Relaxed point defects in MgCdTe2 (P-4m2)

Each is one defect in a periodic cell, named by the atoms that it adds and removes. Nearby atoms may have rearranged, and its site needn't be the most stable one. Unless it was free, the lattice is the bulk crystal's, which may come from another functional.

One interstitial Cu atom (Cd16CuMg16Te32), relaxed in r2SCAN+rVV10 with the lattice free:
65
Lattice="-9.1935 -9.1946 0 -9.1934 9.1945 0 27.5804 0 -12.9316" pbc="T T T"
Te 13.793 -6.895 -11.36
Te 9.2 -2.297 -11.35
Te 13.792 -2.297 -11.35
Te 18.394 -2.298 -11.35
Te 9.231 2.3 -11.359
Te 13.761 2.3 -11.359
Te 18.393 2.3 -11.361
Te 13.792 6.896 -11.35
Cd 11.496 -6.895 -9.711
Cd 6.899 -2.298 -9.704
Cd 11.496 -2.307 -9.697
Cd 16.093 -2.297 -9.704
Cd 6.864 2.3 -9.671
Cd 16.128 2.3 -9.671
Cd 11.496 6.907 -9.697
Cd 11.496 2.3 -9.623
Te 6.892 -4.584 -8.043
Te 11.496 -4.603 -8.048
Te 2.303 0.008 -8.048
Te 6.906 -0.011 -8.043
Te 11.496 -0.017 -8.032
Te 16.086 -0.011 -8.043
Te 6.906 4.61 -8.043
Te 11.496 4.617 -8.031
Mg -0.001 -4.594 -6.455
Mg 4.606 -4.594 -6.455
Mg 9.195 -4.592 -6.476
Mg -4.587 -0.001 -6.455
Mg 0.001 -0.003 -6.476
Mg 4.603 -0.003 -6.476
Mg 9.193 -0.001 -6.455
Mg 4.604 4.602 -6.476
Te 0.011 -6.895 -4.882
Te -4.579 -2.304 -4.889
Te -0.009 -2.29 -4.889
Te 4.614 -2.291 -4.889
Te -4.599 2.3 -4.882
Te -0.013 2.3 -4.897
Te 4.618 2.3 -4.897
Te -0.009 6.89 -4.889
Cd -6.891 -2.258 -3.264
Cd 2.303 -2.337 -3.264
Cd 2.303 2.3 -3.302
Cd -2.285 -6.895 -3.233
Cd -2.294 -2.297 -3.225
Cd -6.891 2.3 -3.22
Cd -2.303 2.3 -3.233
Cd -2.294 6.897 -3.225
Te -6.891 -4.624 -1.573
Te -2.295 -4.599 -1.58
Te -11.488 0.004 -1.58
Te -6.891 0.003 -1.57
Te -2.294 0.004 -1.58
Te 2.302 0.029 -1.573
Te -6.891 4.596 -1.571
Te -2.293 4.596 -1.58
Cu -6.891 -6.894 -0.01
Mg -13.785 -4.595 0.001
Mg -9.201 -4.584 0.001
Mg -13.774 -0.011 0.001
Mg -9.191 0 0.001
Mg -4.591 0 0.001
Mg -13.774 4.611 0.001
Mg -9.19 4.6 0.001
Mg -9.201 9.183 0.001
